Relaxed structures from a DFT study of Cl substituting for Si at the coincidence interface of B20 CoSi(001) with Ta-terminated WC-type TaN(0001)

They can include metastable forms and reference structures, such as a clean host or a free molecule. Learned potentials proposed many of the starting structures, and made any amorphous part.

A slab (ClCo80N63Si79Ta84, net moment 0.9 μB), relaxed in r2SCAN with the first 74 atoms held:
307
Lattice="8.7644 0 0 -4.3822 17.5288 0 0 0 33.45" pbc="T T F"
N 7.292 2.448 13.733
N 1.429 2.474 13.706
N 4.379 2.505 13.719
N -0.018 4.941 13.67
N 2.913 4.954 13.697
N 5.825 4.983 13.695
N -1.473 7.415 13.727
N 1.437 7.44 13.696
N 0.001 9.927 13.716
N 5.828 0.007 13.765
N 4.38 7.473 13.751
N 2.921 9.933 13.775
N 5.842 9.959 13.778
N -1.463 12.439 13.833
N 1.44 12.474 13.785
N 0.008 15.025 13.794
N -1.473 17.503 13.765
N 4.363 17.49 13.776
N 4.381 12.469 13.867
N -2.93 14.991 13.857
N 2.909 14.967 13.851
Ta 2.89 1.722 15.095
Ta 7.297 4.138 15.067
Ta 2.886 6.648 15.109
Ta -1.422 9.074 15.103
Ta 0.023 1.628 15.238
Ta 1.437 4.118 15.25
Ta 4.364 4.226 15.189
Ta 0.008 6.552 15.202
Ta 2.894 11.606 15.223
Ta -1.439 14.159 15.224
Ta -0.01 16.723 15.237
Ta 2.881 16.682 15.194
Ta 5.803 1.726 15.277
Ta 5.821 6.644 15.283
Ta 1.441 9.048 15.258
Ta 4.381 9.159 15.267
Ta 0.008 11.543 15.253
Ta 1.414 14.095 15.29
Ta 5.857 11.592 15.386
Ta 4.412 14.145 15.418
Ta -2.922 16.674 15.365
Co 3.571 2.941 17.19
Co 7.95 3.071 17.195
Co 3.635 7.631 17.232
Co -0.873 7.708 17.216
Si 7.155 0.812 17.318
Si 2.756 5.24 17.264
Si 7.116 5.425 17.272
Si 2.671 0.666 17.35
Si 2.774 9.882 17.358
Si -1.777 9.964 17.398
Co 3.743 12.031 17.443
Co -0.918 12.128 17.419
Co -0.904 16.055 17.429
Co 3.705 16.214 17.409
Si 2.769 14.113 17.507
Si 1.381 12.011 17.594
Si -1.949 14.087 17.613
Si 1.373 16.198 17.593
Si 1.377 7.549 17.685
Si 1.378 2.992 17.815
Si 5.741 3.105 17.772
Co 0.522 5.383 17.993
Co 4.878 5.384 18.036
Si 5.742 7.591 17.963
Co 0.504 9.844 18.002
Co 4.888 0.867 18.053
Co 0.491 0.895 18.177
Co 0.541 14.1 18.211
Si -3.023 16.18 18.212
Co 4.858 9.792 18.264
Si 5.747 11.91 18.281
Co 4.791 14.097 18.467
Ta -0.011 1.605 6.521
Ta 2.911 1.606 6.519
Ta 5.832 1.606 6.52
Ta 1.45 4.12 6.5
Ta 4.372 4.12 6.501
Ta 7.293 4.12 6.5
Ta -0.01 6.638 6.503
Ta 2.912 6.638 6.505
Ta 5.832 6.639 6.506
Ta 1.452 9.15 6.526
Ta -1.471 9.15 6.527
Ta 4.373 9.15 6.531
Ta -0.01 16.633 6.549
Ta -0.009 11.65 6.553
Ta 2.914 11.65 6.557
Ta 5.833 11.65 6.559
Ta -1.471 14.141 6.567
Ta 1.452 14.141 6.565
Ta 4.373 14.141 6.571
Ta -2.932 16.632 6.553
Ta 2.912 16.632 6.551
N 1.449 2.449 7.983
N 4.372 2.449 7.983
N 7.293 2.448 7.983
N -0.011 4.961 7.968
N 2.911 4.962 7.969
N 5.832 4.962 7.97
N -1.471 7.473 7.981
N 1.451 7.473 7.98
N 4.373 7.474 7.984
N -0.009 9.979 8.008
N 2.914 9.98 8.012
N 5.833 9.98 8.014
N -1.471 12.477 8.037
N 1.453 12.477 8.035
N 4.374 12.478 8.041
N -2.932 14.971 8.042
N -0.01 14.971 8.037
N 2.914 14.971 8.04
N -1.472 17.47 8.013
N 1.451 17.47 8.013
N 4.372 17.469 8.015
Ta -0.011 1.618 9.41
Ta 2.91 1.619 9.406
Ta 5.832 1.619 9.409
Ta 1.45 4.126 9.386
Ta 4.371 4.127 9.386
Ta 7.293 4.126 9.384
Ta -0.01 6.635 9.389
Ta 2.912 6.636 9.391
Ta 5.832 6.636 9.394
Ta -1.47 9.142 9.415
Ta 1.452 9.142 9.416
Ta 4.373 9.143 9.423
Ta -0.009 11.644 9.446
Ta -2.932 16.642 9.449
Ta -0.01 16.644 9.441
Ta 2.912 16.643 9.445
Ta 2.914 11.645 9.453
Ta 5.834 11.645 9.458
Ta -1.471 14.144 9.464
Ta 1.452 14.144 9.46
Ta 4.374 14.143 9.473
N 7.291 2.449 10.849
N 1.445 2.458 10.848
N 4.374 2.459 10.848
N -0.008 4.959 10.83
N 2.909 4.96 10.833
N 5.829 4.967 10.833
N -1.474 7.462 10.847
N 1.449 7.468 10.844
N 4.375 7.471 10.854
N -0.005 9.97 10.874
N 2.915 9.971 10.885
N 5.831 9.977 10.888
N -1.473 12.474 10.918
N 1.453 12.477 10.909
N 4.378 12.478 10.93
N -2.933 14.976 10.931
N -0.009 14.978 10.913
N 2.916 14.972 10.923
N -1.475 17.475 10.885
N 1.45 17.483 10.885
N 4.374 17.475 10.892
Ta -0.015 1.62 12.31
Ta 2.909 1.627 12.287
Ta 5.83 1.63 12.315
Ta 1.448 4.129 12.283
Ta 4.371 4.137 12.278
Ta 7.288 4.126 12.259
Ta -0.012 6.624 12.279
Ta 2.912 6.63 12.274
Ta 5.829 6.634 12.3
Ta -1.472 9.127 12.297
Ta 1.456 9.131 12.315
Ta 4.377 9.137 12.333
Ta -0.007 11.636 12.345
Ta 2.91 16.648 12.345
Ta -0.01 16.66 12.341
Ta 2.917 11.637 12.357
Ta 5.835 11.64 12.387
Ta -1.467 14.144 12.375
Ta 1.453 14.145 12.37
Ta 4.375 14.142 12.411
Ta -2.934 16.648 12.371
Co 2.656 4.356 19.347
Co 7.029 4.378 19.321
Si 3.55 2.197 19.436
Si 7.911 2.226 19.432
Si 3.54 6.642 19.418
Si -0.825 6.657 19.398
Co -1.707 8.827 19.432
Co 2.616 8.781 19.384
Co 2.62 17.491 19.429
Si -0.798 11.048 19.536
Co -1.686 17.502 19.517
Si 3.514 11.03 19.581
Co 2.607 13.116 19.562
Si -0.813 15.35 19.624
Si 3.488 15.407 19.642
Co -1.708 13.16 19.665
Si 0.519 4.421 20.172
Si 4.903 4.43 20.185
Si 0.514 8.825 20.216
Si 0.511 0.045 20.337
Si 4.906 0.022 20.288
Co 1.414 2.176 20.326
Co 5.778 2.162 20.299
Co 1.403 6.56 20.288
Co 5.796 6.571 20.286
Si 4.908 8.81 20.314
Co 1.398 10.925 20.438
Si 0.52 13.183 20.381
Co 5.795 10.945 20.455
Si 4.897 13.184 20.496
Co -2.974 15.336 20.51
Co 1.391 15.307 20.48
Co 3.614 3.123 21.58
Co 7.965 3.116 21.556
Si 2.714 5.248 21.615
Si 7.101 5.248 21.606
Co -0.769 7.484 21.572
Co 3.589 7.482 21.597
Si 2.712 0.879 21.703
Si 7.082 0.88 21.688
Si -1.646 9.619 21.701
Si 2.718 9.601 21.72
Co -0.777 11.854 21.729
Co 3.563 11.85 21.731
Co -0.774 16.271 21.73
Co 3.569 16.283 21.721
Si -1.662 14.02 21.826
Si 2.704 14.01 21.801
Si 1.333 3.066 22.447
Si 5.734 3.062 22.451
Co 0.475 5.298 22.48
Co 4.842 5.284 22.499
Si 1.358 7.431 22.461
Si 5.735 7.416 22.462
Co 0.463 0.927 22.564
Co 4.857 0.932 22.563
Co 0.476 9.673 22.57
Co 4.855 9.654 22.613
Si 1.344 11.813 22.579
Si 5.726 11.796 22.599
Si -3.056 16.219 22.584
Si 1.338 16.218 22.578
Co 0.477 14.063 22.666
Co 4.841 14.053 22.668
Co 2.665 4.361 23.769
Co 7.051 4.373 23.766
Co -1.722 8.726 23.803
Co 2.652 0.007 23.864
Co 7.031 0.01 23.873
Si 3.546 2.244 23.885
Si 7.926 2.249 23.882
Si -0.823 6.604 23.859
Si 3.575 6.609 23.9
Co 2.66 8.723 23.858
Co -1.74 13.122 23.931
Co 2.643 13.129 23.924
Si -0.84 10.972 23.963
Si 3.538 10.959 23.971
Si -0.848 15.384 23.98
Si 3.537 15.389 23.979
Si 0.517 0.074 24.747
Si 4.903 0.076 24.747
Co 1.41 2.222 24.707
Co 5.795 2.221 24.712
Si 0.522 4.439 24.664
Si 4.928 4.437 24.667
Co 1.436 6.572 24.692
Co 5.798 6.563 24.667
Si 0.544 8.805 24.709
Si 4.971 8.735 24.781
Co 5.782 10.916 24.796
Co 1.394 10.973 24.779
Si 0.518 13.197 24.802
Si 4.899 13.188 24.799
Co -2.982 15.364 24.795
Co 1.409 15.355 24.796
Co -0.781 7.535 25.936
Co 3.559 3.16 25.976
Co 7.92 3.162 25.983
Co 3.531 7.51 26.05
Co -0.845 11.881 26.066
Co 3.552 11.874 26.07
Co -0.836 16.309 26.054
Co 3.541 16.306 26.061
Si 2.649 5.245 26.18
Si 7.079 5.319 26.152
Si -1.696 9.616 26.249
Si 2.653 9.665 26.239
Si 2.665 0.933 26.291
Si 7.046 0.929 26.296
Si 2.674 14.046 26.338
Si -1.703 14.057 26.323
Co 0.489 5.341 26.815
Co 4.849 5.38 26.808
Co 0.479 0.988 26.857
Co 4.858 0.993 26.854
Si 1.3 3.144 26.87
Si 5.69 3.154 26.874
Si 1.293 7.505 26.89
Co 0.485 9.712 26.864
Co 4.852 9.676 26.949
Si 1.311 11.9 26.949
Co 0.484 14.116 26.911
Co 4.869 14.113 26.909
Si -3.075 16.307 26.931
Si 1.302 16.31 26.939
Si 5.694 11.882 26.952
Cl 4.717 7.581 28.009

A slab (ClCo80N63Si79Ta84, net moment 1.7 μB), relaxed in r2SCAN with the first 74 atoms held:
307
Lattice="8.7644 0 0 -4.3822 17.5288 0 0 0 33.45" pbc="T T F"
N 7.292 2.448 13.733
N 1.429 2.474 13.706
N 4.379 2.505 13.719
N -0.018 4.941 13.67
N 2.913 4.954 13.697
N 5.825 4.983 13.695
N -1.473 7.415 13.727
N 1.437 7.44 13.696
N 0.001 9.927 13.716
N 5.828 0.007 13.765
N 4.38 7.473 13.751
N 2.921 9.933 13.775
N 5.842 9.959 13.778
N -1.463 12.439 13.833
N 1.44 12.474 13.785
N 0.008 15.025 13.794
N -1.473 17.503 13.765
N 4.363 17.49 13.776
N 4.381 12.469 13.867
N -2.93 14.991 13.857
N 2.909 14.967 13.851
Ta 2.89 1.722 15.095
Ta 7.297 4.138 15.067
Ta 2.886 6.648 15.109
Ta -1.422 9.074 15.103
Ta 0.023 1.628 15.238
Ta 1.437 4.118 15.25
Ta 4.364 4.226 15.189
Ta 0.008 6.552 15.202
Ta 2.894 11.606 15.223
Ta -1.439 14.159 15.224
Ta -0.01 16.723 15.237
Ta 2.881 16.682 15.194
Ta 5.803 1.726 15.277
Ta 5.821 6.644 15.283
Ta 1.441 9.048 15.258
Ta 4.381 9.159 15.267
Ta 0.008 11.543 15.253
Ta 1.414 14.095 15.29
Ta 5.857 11.592 15.386
Ta 4.412 14.145 15.418
Ta -2.922 16.674 15.365
Co 3.571 2.941 17.19
Co 7.95 3.071 17.195
Co 3.635 7.631 17.232
Co -0.873 7.708 17.216
Si 7.155 0.812 17.318
Si 2.756 5.24 17.264
Si 7.116 5.425 17.272
Si 2.671 0.666 17.35
Si 2.774 9.882 17.358
Si -1.777 9.964 17.398
Co 3.743 12.031 17.443
Co -0.918 12.128 17.419
Co -0.904 16.055 17.429
Co 3.705 16.214 17.409
Si 2.769 14.113 17.507
Si 1.381 12.011 17.594
Si -1.949 14.087 17.613
Si 1.373 16.198 17.593
Si 1.377 7.549 17.685
Si 1.378 2.992 17.815
Si 5.741 3.105 17.772
Co 0.522 5.383 17.993
Co 4.878 5.384 18.036
Si 5.742 7.591 17.963
Co 0.504 9.844 18.002
Co 4.888 0.867 18.053
Co 0.491 0.895 18.177
Co 0.541 14.1 18.211
Si -3.023 16.18 18.212
Co 4.858 9.792 18.264
Si 5.747 11.91 18.281
Co 4.791 14.097 18.467
Ta -0.011 1.605 6.521
Ta 2.911 1.606 6.519
Ta 5.832 1.606 6.52
Ta 1.45 4.12 6.5
Ta 4.372 4.12 6.501
Ta 7.293 4.12 6.5
Ta -0.01 6.638 6.503
Ta 2.912 6.638 6.505
Ta 5.832 6.639 6.506
Ta 1.452 9.15 6.526
Ta -1.471 9.15 6.527
Ta 4.373 9.15 6.531
Ta -0.01 16.633 6.549
Ta 5.833 11.65 6.559
Ta -0.009 11.65 6.553
Ta 2.914 11.65 6.557
Ta -1.471 14.141 6.567
Ta 1.452 14.141 6.565
Ta 4.373 14.141 6.571
Ta -2.932 16.632 6.553
Ta 2.912 16.632 6.551
N 1.449 2.449 7.983
N 4.372 2.449 7.983
N 7.293 2.448 7.983
N -0.011 4.961 7.968
N 2.911 4.962 7.969
N 5.832 4.963 7.97
N -1.471 7.473 7.981
N 1.451 7.473 7.98
N 4.373 7.474 7.984
N -0.009 9.979 8.008
N 2.914 9.98 8.012
N 5.833 9.98 8.014
N -1.471 12.477 8.037
N 1.453 12.477 8.035
N 4.374 12.478 8.041
N -2.932 14.971 8.042
N -0.01 14.971 8.037
N 2.914 14.971 8.04
N -1.472 17.47 8.013
N 1.451 17.47 8.013
N 4.372 17.469 8.015
Ta -0.011 1.618 9.41
Ta 2.91 1.619 9.406
Ta 5.832 1.619 9.409
Ta 1.45 4.126 9.386
Ta 4.371 4.127 9.386
Ta 7.293 4.126 9.384
Ta -0.01 6.635 9.389
Ta 2.912 6.636 9.391
Ta 5.832 6.636 9.394
Ta -1.47 9.142 9.415
Ta 1.452 9.142 9.416
Ta 4.373 9.143 9.423
Ta -0.009 11.644 9.446
Ta -2.932 16.642 9.449
Ta -0.01 16.644 9.441
Ta 2.912 16.643 9.445
Ta 2.914 11.645 9.453
Ta 5.834 11.645 9.458
Ta -1.471 14.144 9.464
Ta 1.452 14.144 9.46
Ta 4.374 14.143 9.473
N 7.291 2.449 10.849
N 1.445 2.458 10.848
N 4.374 2.459 10.848
N -0.008 4.959 10.83
N 2.909 4.96 10.833
N 5.829 4.967 10.833
N -1.474 7.462 10.847
N 1.449 7.468 10.844
N 4.375 7.471 10.854
N -0.005 9.97 10.874
N 2.915 9.971 10.885
N 5.831 9.977 10.888
N -1.473 12.474 10.918
N 1.453 12.477 10.909
N 4.378 12.478 10.93
N -2.933 14.976 10.931
N -0.009 14.978 10.913
N 2.916 14.972 10.923
N -1.475 17.476 10.885
N 1.45 17.483 10.885
N 4.374 17.475 10.892
Ta -0.015 1.62 12.31
Ta 2.909 1.627 12.287
Ta 5.83 1.63 12.315
Ta 1.448 4.129 12.283
Ta 4.371 4.137 12.278
Ta 7.288 4.126 12.259
Ta -0.012 6.624 12.279
Ta 2.912 6.63 12.274
Ta 5.829 6.634 12.3
Ta -1.472 9.127 12.297
Ta 1.456 9.131 12.315
Ta 4.377 9.137 12.333
Ta -0.007 11.636 12.345
Ta 2.91 16.648 12.345
Ta -0.01 16.66 12.341
Ta 2.917 11.637 12.357
Ta 5.835 11.64 12.387
Ta -1.467 14.144 12.375
Ta 1.453 14.145 12.37
Ta 4.375 14.142 12.411
Ta -2.934 16.648 12.371
Co 2.654 4.356 19.347
Co 7.028 4.379 19.32
Si 3.551 2.198 19.437
Si 7.912 2.226 19.432
Si 3.534 6.641 19.414
Si -0.826 6.657 19.398
Co -1.703 8.827 19.433
Co 2.612 8.779 19.383
Co 2.621 17.487 19.428
Si -0.798 11.051 19.537
Co -1.685 17.501 19.517
Si 3.52 11.03 19.582
Co 2.608 13.118 19.563
Si -0.816 15.349 19.623
Si 3.491 15.406 19.645
Co -1.708 13.164 19.661
Si 0.515 4.418 20.172
Si 4.902 4.427 20.191
Si 0.513 8.828 20.218
Si 0.511 0.044 20.338
Si 4.908 0.027 20.288
Co 1.409 2.176 20.324
Co 5.784 2.165 20.294
Co 1.399 6.555 20.292
Co 5.795 6.571 20.28
Si 4.908 8.812 20.306
Co 1.409 10.929 20.434
Si 0.522 13.182 20.383
Co 5.792 10.949 20.455
Si 4.9 13.185 20.499
Co -2.977 15.335 20.515
Co 1.39 15.307 20.482
Co 3.604 3.117 21.577
Co 7.962 3.12 21.561
Si 2.714 5.242 21.615
Si 7.094 5.247 21.608
Co -0.775 7.481 21.575
Co 3.585 7.481 21.585
Si 2.712 0.881 21.701
Si 7.08 0.88 21.688
Si -1.641 9.624 21.699
Si 2.71 9.602 21.717
Co -0.764 11.854 21.726
Co 3.567 11.857 21.734
Co -0.769 16.272 21.728
Co 3.569 16.281 21.724
Si -1.66 14.017 21.821
Si 2.705 14.008 21.814
Si 1.336 3.065 22.446
Si 5.726 3.065 22.449
Co 0.469 5.3 22.486
Co 4.85 5.296 22.497
Si 1.352 7.432 22.461
Si 5.731 7.418 22.457
Co 0.461 0.924 22.564
Co 4.853 0.928 22.567
Co 0.476 9.658 22.569
Co 4.851 9.659 22.582
Si 1.35 11.809 22.59
Si 5.743 11.799 22.594
Co 0.479 14.071 22.649
Si -3.062 16.207 22.593
Si 1.341 16.221 22.579
Co 4.843 14.036 22.689
Co 2.65 4.371 23.774
Co 7.037 4.375 23.776
Co -1.726 8.72 23.807
Co 2.656 8.732 23.848
Co 7.041 0.008 23.87
Si 3.543 2.251 23.878
Si 7.923 2.25 23.877
Si -0.831 6.596 23.869
Si 3.547 6.602 23.87
Co -1.712 13.132 23.918
Co 2.667 13.119 23.938
Co -1.731 17.526 23.859
Si -0.824 10.978 23.951
Si 3.57 10.972 24.008
Si -0.845 15.379 23.984
Si 3.538 15.375 23.982
Si 0.519 0.072 24.746
Si 4.908 0.076 24.742
Co 1.411 2.217 24.702
Co 5.794 2.219 24.706
Si 0.527 4.436 24.672
Si 4.913 4.436 24.674
Co 1.411 6.571 24.695
Co 5.794 6.577 24.697
Si 0.528 8.799 24.715
Si 4.922 8.795 24.718
Co 5.805 10.915 24.746
Co 1.416 10.953 24.792
Si 4.963 13.117 24.842
Si 0.541 13.197 24.783
Co -2.991 15.348 24.815
Co 1.405 15.374 24.792
Co 3.547 3.153 25.974
Co 7.93 3.153 25.974
Co -0.84 7.505 25.982
Co 3.56 7.497 25.992
Co -0.79 11.902 26.035
Co -0.827 16.315 26.053
Co 3.558 16.3 26.064
Si 2.646 9.584 26.237
Si -1.699 9.654 26.236
Co 3.552 11.881 26.161
Si 2.672 0.937 26.285
Si 7.057 0.931 26.282
Si 2.668 5.28 26.256
Si 7.049 5.278 26.25
Si -1.675 14.073 26.274
Si 2.672 14.087 26.275
Co 0.479 5.332 26.815
Co 4.863 5.333 26.813
Co 0.486 0.988 26.851
Co 4.869 0.992 26.851
Si 1.309 3.147 26.863
Si 5.691 3.151 26.866
Si 1.299 7.475 26.884
Si 5.696 7.484 26.886
Co 0.485 9.693 26.872
Co 4.841 9.721 26.87
Co 0.502 14.122 26.909
Si -3.056 16.317 26.949
Si 1.313 16.318 26.943
Si 1.288 11.89 26.963
Co 4.87 14.105 26.968
Cl 4.751 12.02 28.101

A slab (ClCo80N63Si79Ta84, net moment 2.5 μB), relaxed in r2SCAN with the first 74 atoms held:
307
Lattice="8.7644 0 0 -4.3822 17.5288 0 0 0 33.45" pbc="T T F"
N 7.292 2.448 13.733
N 1.429 2.474 13.706
N 4.379 2.505 13.719
N -0.018 4.941 13.67
N 2.913 4.954 13.697
N 5.825 4.983 13.695
N -1.473 7.415 13.727
N 1.437 7.44 13.696
N 0.001 9.927 13.716
N 5.828 0.007 13.765
N 4.38 7.473 13.751
N 2.921 9.933 13.775
N 5.842 9.959 13.778
N -1.463 12.439 13.833
N 1.44 12.474 13.785
N 0.008 15.025 13.794
N -1.473 17.503 13.765
N 4.363 17.49 13.776
N 4.381 12.469 13.867
N -2.93 14.991 13.857
N 2.909 14.967 13.851
Ta 2.89 1.722 15.095
Ta 7.297 4.138 15.067
Ta 2.886 6.648 15.109
Ta -1.422 9.074 15.103
Ta 0.023 1.628 15.238
Ta 1.437 4.118 15.25
Ta 4.364 4.226 15.189
Ta 0.008 6.552 15.202
Ta 2.894 11.606 15.223
Ta -1.439 14.159 15.224
Ta -0.01 16.723 15.237
Ta 2.881 16.682 15.194
Ta 5.803 1.726 15.277
Ta 5.821 6.644 15.283
Ta 1.441 9.048 15.258
Ta 4.381 9.159 15.267
Ta 0.008 11.543 15.253
Ta 1.414 14.095 15.29
Ta 5.857 11.592 15.386
Ta 4.412 14.145 15.418
Ta -2.922 16.674 15.365
Co 3.571 2.941 17.19
Co 7.95 3.071 17.195
Co 3.635 7.631 17.232
Co -0.873 7.708 17.216
Si 7.155 0.812 17.318
Si 2.756 5.24 17.264
Si 7.116 5.425 17.272
Si 2.671 0.666 17.35
Si 2.774 9.882 17.358
Si -1.777 9.964 17.398
Co 3.743 12.031 17.443
Co -0.918 12.128 17.419
Co -0.904 16.055 17.429
Co 3.705 16.214 17.409
Si 2.769 14.113 17.507
Si 1.381 12.011 17.594
Si -1.949 14.087 17.613
Si 1.373 16.198 17.593
Si 1.377 7.549 17.685
Si 1.378 2.992 17.815
Si 5.741 3.105 17.772
Co 0.522 5.383 17.993
Co 4.878 5.384 18.036
Si 5.742 7.591 17.963
Co 0.504 9.844 18.002
Co 4.888 0.867 18.053
Co 0.491 0.895 18.177
Co 0.541 14.1 18.211
Si -3.023 16.18 18.212
Co 4.858 9.792 18.264
Si 5.747 11.91 18.281
Co 4.791 14.097 18.467
Ta -0.011 1.605 6.521
Ta 2.911 1.606 6.519
Ta 5.832 1.606 6.52
Ta 1.45 4.12 6.5
Ta 4.372 4.12 6.501
Ta 7.293 4.12 6.5
Ta -0.01 6.638 6.503
Ta 2.912 6.638 6.505
Ta 5.832 6.639 6.506
Ta 1.452 9.15 6.526
Ta -1.471 9.15 6.527
Ta 4.373 9.15 6.531
Ta -0.01 16.633 6.549
Ta 5.833 11.65 6.559
Ta -0.009 11.65 6.553
Ta 2.914 11.65 6.557
Ta -1.471 14.141 6.567
Ta 1.452 14.141 6.565
Ta 4.373 14.141 6.571
Ta -2.932 16.632 6.553
Ta 2.912 16.632 6.551
N 1.449 2.449 7.983
N 4.372 2.449 7.983
N 7.293 2.448 7.983
N -0.011 4.961 7.968
N 2.911 4.962 7.969
N 5.832 4.963 7.97
N -1.471 7.473 7.981
N 1.451 7.473 7.98
N 4.373 7.474 7.984
N -0.009 9.979 8.008
N 2.914 9.98 8.012
N 5.833 9.98 8.014
N -1.471 12.477 8.037
N 1.453 12.477 8.035
N 4.374 12.478 8.041
N -2.932 14.971 8.042
N -0.01 14.971 8.037
N 2.914 14.971 8.04
N -1.472 17.47 8.013
N 1.451 17.47 8.013
N 4.372 17.469 8.016
Ta -0.011 1.618 9.41
Ta 2.91 1.619 9.406
Ta 5.832 1.619 9.409
Ta 1.45 4.126 9.386
Ta 4.371 4.127 9.386
Ta 7.293 4.126 9.384
Ta -0.01 6.635 9.389
Ta 2.912 6.636 9.391
Ta 5.832 6.636 9.394
Ta -1.47 9.142 9.415
Ta 1.452 9.142 9.416
Ta 4.373 9.143 9.423
Ta -0.009 11.644 9.446
Ta -2.932 16.642 9.449
Ta -0.01 16.644 9.441
Ta 2.912 16.643 9.445
Ta 2.914 11.645 9.453
Ta 5.834 11.645 9.458
Ta -1.471 14.144 9.464
Ta 1.452 14.144 9.46
Ta 4.374 14.143 9.473
N 7.291 2.449 10.849
N 1.445 2.458 10.848
N 4.374 2.459 10.848
N -0.008 4.959 10.83
N 2.909 4.96 10.833
N 5.829 4.967 10.833
N -1.474 7.462 10.847
N 1.449 7.468 10.844
N 4.375 7.471 10.854
N -0.005 9.97 10.874
N 2.915 9.971 10.885
N 5.831 9.977 10.888
N -1.473 12.474 10.918
N 1.453 12.477 10.909
N 4.378 12.478 10.93
N -2.933 14.976 10.931
N -0.009 14.978 10.913
N 2.916 14.972 10.923
N -1.475 17.475 10.885
N 1.45 17.483 10.885
N 4.374 17.475 10.892
Ta -0.015 1.62 12.31
Ta 2.909 1.627 12.287
Ta 5.83 1.631 12.315
Ta 1.448 4.129 12.283
Ta 4.371 4.137 12.278
Ta 7.288 4.126 12.259
Ta -0.012 6.624 12.279
Ta 2.912 6.63 12.274
Ta 5.829 6.634 12.3
Ta -1.472 9.128 12.297
Ta 1.456 9.131 12.315
Ta 4.377 9.137 12.333
Ta -0.007 11.636 12.345
Ta 2.91 16.648 12.345
Ta -0.01 16.66 12.341
Ta 2.917 11.637 12.357
Ta 5.835 11.64 12.387
Ta -1.467 14.144 12.375
Ta 1.453 14.145 12.37
Ta 4.375 14.142 12.411
Ta -2.934 16.648 12.371
Co 2.652 4.358 19.347
Co 7.026 4.379 19.32
Si 3.552 2.196 19.437
Si 7.909 2.224 19.432
Si 3.535 6.639 19.414
Si -0.829 6.657 19.397
Co -1.703 8.826 19.435
Co 2.613 8.775 19.384
Co 2.618 17.486 19.428
Si -0.796 11.052 19.541
Co -1.685 17.503 19.516
Si 3.515 11.028 19.579
Co 2.607 13.116 19.56
Si -0.813 15.35 19.625
Si 3.485 15.404 19.644
Co -1.704 13.165 19.661
Si 0.512 4.414 20.171
Si 4.902 4.427 20.192
Si 0.512 8.828 20.206
Si 0.509 0.043 20.336
Si 4.907 0.022 20.29
Co 1.408 2.175 20.322
Co 5.783 2.164 20.294
Co 1.39 6.549 20.296
Co 5.8 6.573 20.287
Si 4.909 8.814 20.31
Co 1.401 10.925 20.438
Si 0.52 13.175 20.381
Co 5.801 10.952 20.456
Si 4.902 13.185 20.495
Co -2.975 15.336 20.508
Co 1.388 15.3 20.486
Co 3.602 3.116 21.576
Co 7.96 3.118 21.561
Si 2.716 5.239 21.616
Si 7.09 5.243 21.612
Co -0.763 7.495 21.583
Co 3.584 7.471 21.581
Si 2.713 0.88 21.7
Si 7.074 0.877 21.689
Si -1.649 9.628 21.711
Si 2.717 9.6 21.706
Co -0.773 11.869 21.746
Co 3.568 11.852 21.722
Co -0.774 16.269 21.732
Co 3.562 16.281 21.721
Si -1.66 14.022 21.829
Si 2.703 14.007 21.801
Si 1.335 3.064 22.445
Si 5.724 3.062 22.45
Co 0.467 5.303 22.487
Co 4.852 5.294 22.498
Si 1.359 7.424 22.464
Si 5.724 7.424 22.464
Co 0.459 0.928 22.561
Co 4.851 0.924 22.566
Co 0.461 9.646 22.592
Co 4.855 9.657 22.57
Si 1.347 11.794 22.587
Si 5.734 11.804 22.597
Si -3.059 16.223 22.576
Si 1.332 16.207 22.586
Co 0.474 14.042 22.696
Co 4.843 14.059 22.661
Co 2.647 4.369 23.776
Co 7.036 4.374 23.777
Co -1.714 8.711 23.816
Co 2.663 8.728 23.829
Co 2.653 0.002 23.86
Co 7.025 0.003 23.872
Si 3.54 2.248 23.878
Si 7.919 2.248 23.877
Si -0.829 6.59 23.877
Si 3.551 6.598 23.875
Co -1.714 13.119 23.937
Co 2.65 13.12 23.91
Si -0.809 10.98 24.002
Si 3.556 10.968 23.964
Si -0.847 15.377 23.979
Si 3.529 15.382 23.978
Si 0.513 0.074 24.739
Si 4.9 0.073 24.746
Co 1.407 2.216 24.704
Co 5.789 2.217 24.706
Si 0.526 4.432 24.676
Si 4.912 4.434 24.675
Co 1.415 6.568 24.7
Co 5.795 6.576 24.7
Si 0.546 8.786 24.721
Si 4.91 8.798 24.716
Co 1.407 10.929 24.768
Co 5.818 10.941 24.785
Si 4.923 13.191 24.785
Co 1.397 15.328 24.815
Co -2.985 15.375 24.784
Si 0.576 13.124 24.855
Co 7.927 3.149 25.975
Co 3.546 3.151 25.974
Co -0.824 7.493 25.99
Co 3.545 7.503 25.996
Co 3.605 11.919 26.022
Co -0.826 16.303 26.053
Co 3.54 16.308 26.052
Si -1.728 9.582 26.233
Si 2.7 9.666 26.222
Co -0.84 11.884 26.158
Si 2.67 0.93 26.283
Si 7.05 0.931 26.281
Si 2.666 5.276 26.261
Si 7.048 5.274 26.258
Si 2.693 14.042 26.292
Si -1.718 14.096 26.276
Co 0.482 0.987 26.849
Co 0.478 5.329 26.815
Co 4.862 5.33 26.817
Co 4.864 0.985 26.854
Si 1.306 3.146 26.864
Si 5.689 3.143 26.867
Si 1.316 7.479 26.886
Si 5.682 7.476 26.889
Co 0.466 9.719 26.858
Co 4.878 9.693 26.878
Co 4.881 14.133 26.914
Si -3.075 16.317 26.934
Si 5.66 11.891 26.963
Co 0.469 14.11 26.975
Si 1.317 16.304 26.954
Cl 0.346 12.011 28.103
